Relaxed structures from a DFT study of the reaction (O)2Sn(NMe2)2* + H2O → (O)2Sn(NMe2)(OH)* + HNMe2 (co-reactant's ligand exchange; following O-H* + Sn(NMe2)4 → O-Sn(NMe2)3* + HNMe2 and then O-H* + O-Sn(NMe2)3* → (O)2Sn(NMe2)2* + HNMe2; the grafted Sn is bonded to two O of the surface) on hydroxylated rutile SnO2(110), with 4.7 terminal OH and 4.7 bridging OH per nm²

They can include metastable forms and reference structures, such as a clean host or a free molecule. Learned potentials proposed many of the starting structures, and made any amorphous part.

A slab (C2H29NO109Sn49), relaxed in r2SCAN+rVV10 with the first 90 atoms held:
190
Lattice="11.7086 0 0 4.0184 10.9974 0 0 0 32.5" pbc="T T F"
H 0.828 0.143 6.003
H 3.453 1.976 6.006
H 6.062 3.806 6
H 8.692 5.643 6.003
H 11.317 7.475 6.007
H 13.927 9.304 6.001
O 2.922 1.295 6.444
O 5.537 3.125 6.444
O 8.164 4.962 6.444
O 10.786 6.794 6.445
O 13.402 8.622 6.445
O 4.319 10.459 6.444
H 6.565 1.755 6.693
H 9.187 3.588 6.692
H 11.807 5.422 6.694
H 2.718 7.256 6.695
H 5.341 9.089 6.694
H 7.963 10.921 6.693
O 7.095 1.01 7.107
O 9.716 2.843 7.107
O 12.337 4.676 7.109
O 3.249 6.51 7.108
O 5.871 8.343 7.108
O 8.492 10.176 7.108
O 9.669 0.12 8.24
O 12.29 1.953 8.241
O 3.202 3.786 8.242
O 5.824 5.618 8.24
O 8.445 7.452 8.241
O 11.066 9.284 8.242
Sn 2.659 1.777 8.392
Sn 5.279 3.61 8.392
Sn 7.901 5.443 8.391
Sn 10.522 7.275 8.392
Sn 13.143 9.109 8.392
Sn 4.056 10.942 8.392
Sn 8.5 1.793 8.464
Sn 11.122 3.626 8.466
Sn 2.034 5.459 8.466
Sn 4.655 7.292 8.465
Sn 7.277 9.125 8.466
Sn 9.898 10.958 8.466
O 4.719 1.633 8.638
O 7.339 3.466 8.635
O 9.961 5.299 8.638
O 12.582 7.132 8.638
O 3.494 8.965 8.635
O 6.116 10.798 8.637
O 7.262 0.776 9.745
O 9.883 2.609 9.745
O 12.504 4.442 9.746
O 3.417 6.274 9.746
O 6.038 8.107 9.745
O 8.659 9.94 9.746
O 11.658 0.071 10.449
O 5.192 3.738 10.449
O 7.813 5.57 10.449
O 2.571 1.904 10.45
O 10.434 7.403 10.45
O 13.056 9.236 10.45
Sn 1.314 0.911 11.747
O 5.114 1.058 11.712
Sn 3.936 2.744 11.747
O 7.735 2.891 11.712
Sn 6.556 4.577 11.747
O 10.356 4.724 11.713
Sn 9.178 6.41 11.747
O 12.977 6.557 11.713
Sn 11.799 8.243 11.747
O 3.89 8.39 11.713
Sn 14.42 10.076 11.748
O 6.511 10.223 11.714
Sn 7.173 0.904 11.802
Sn 9.794 2.737 11.802
Sn 12.415 4.57 11.802
Sn 3.328 6.403 11.802
Sn 5.949 8.236 11.802
Sn 8.57 10.069 11.802
O 9.226 0.759 11.857
O 11.847 2.592 11.857
O 2.76 4.425 11.858
O 5.381 6.258 11.858
O 8.002 8.091 11.858
O 10.623 9.924 11.857
O 2.657 1.782 13.054
O 5.278 3.615 13.054
O 7.899 5.448 13.054
O 10.52 7.28 13.054
O 13.141 9.114 13.054
O 4.054 10.947 13.054
O 7.129 0.96 13.848
O 9.745 2.806 13.845
O 12.369 4.642 13.849
O 3.28 6.475 13.85
O 8.529 10.127 13.85
O 5.906 8.297 13.85
O 12.262 1.996 15.047
O 3.178 3.838 15.041
Sn 11.702 0.019 15.1
O 9.648 0.163 15.062
Sn 8.464 1.843 15.148
Sn 2.614 1.852 15.092
Sn 5.225 3.675 15.115
Sn 7.847 5.511 15.097
O 5.791 5.656 15.067
Sn 10.475 7.345 15.095
O 8.418 7.492 15.062
Sn 13.099 9.181 15.096
O 11.042 9.327 15.066
Sn 5.842 0.008 15.164
O 4.672 1.692 15.162
O 7.284 3.526 15.187
Sn 11.09 3.677 15.151
O 9.907 5.359 15.185
Sn 13.714 5.515 15.163
O 12.534 7.197 15.177
Sn 4.621 7.342 15.153
O 3.45 9.032 15.19
Sn 7.246 9.176 15.156
O 6.066 10.858 15.181
O 9.822 2.689 16.444
O 7.202 0.863 16.452
O 12.451 4.525 16.452
O 3.351 6.393 16.471
O 5.973 8.197 16.455
O 8.58 10.04 16.469
O 2.552 1.961 17.119
O 10.415 7.441 17.144
O 11.649 0.124 17.167
O 5.126 3.749 17.182
O 7.759 5.609 17.152
O 13.055 9.275 17.151
O 5.062 1.097 18.334
O 7.688 2.935 18.29
O 10.313 4.777 18.281
O 12.928 6.619 18.289
Sn 1.313 0.998 18.424
Sn 6.511 4.59 18.429
Sn 9.158 6.432 18.407
Sn 11.774 8.289 18.418
O 3.893 8.468 18.421
Sn 14.402 10.134 18.427
O 6.452 10.252 18.416
Sn 7.125 0.958 18.509
Sn 3.866 2.76 18.513
Sn 9.745 2.8 18.499
Sn 12.38 4.632 18.509
Sn 3.28 6.485 18.544
Sn 5.963 8.23 18.503
Sn 8.522 10.138 18.545
O 9.203 0.791 18.636
O 11.798 2.643 18.618
O 5.346 6.259 18.619
O 8.02 8.101 18.57
O 10.623 9.952 18.592
O 2.741 4.494 18.661
O 2.605 1.796 19.754
O 5.319 3.563 19.828
O 7.926 5.401 19.78
O 10.542 7.25 19.791
O 13.172 9.088 19.791
O 4.051 10.968 19.808
H 5.847 2.816 20.228
H 8.448 4.668 20.207
H 11.072 6.511 20.202
H 13.679 8.322 20.197
O 6.897 1.393 20.476
O 9.517 3.229 20.472
O 12.095 5.085 20.473
O 2.925 6.938 20.507
O 5.956 8.361 20.528
O 8.502 10.254 20.557
H 6.344 0.699 20.867
H 8.934 2.565 20.87
H 11.488 4.434 20.853
H 2.321 6.266 20.858
H 8.565 9.343 20.871
H 2.459 1.037 21.191
Sn 5.01 9.879 21.17
H 11.986 1.806 21.615
N 1.963 0.594 22.022
C 0.929 1.571 22.456
H 3.485 8.532 22.481
O 3.805 9.433 22.633
H 7.721 10.64 22.7
H 1.428 2.483 22.786
C 2.92 0.28 23.103
H 12.052 1.148 23.271
H 3.365 1.209 23.464
H 6.416 10.787 23.924
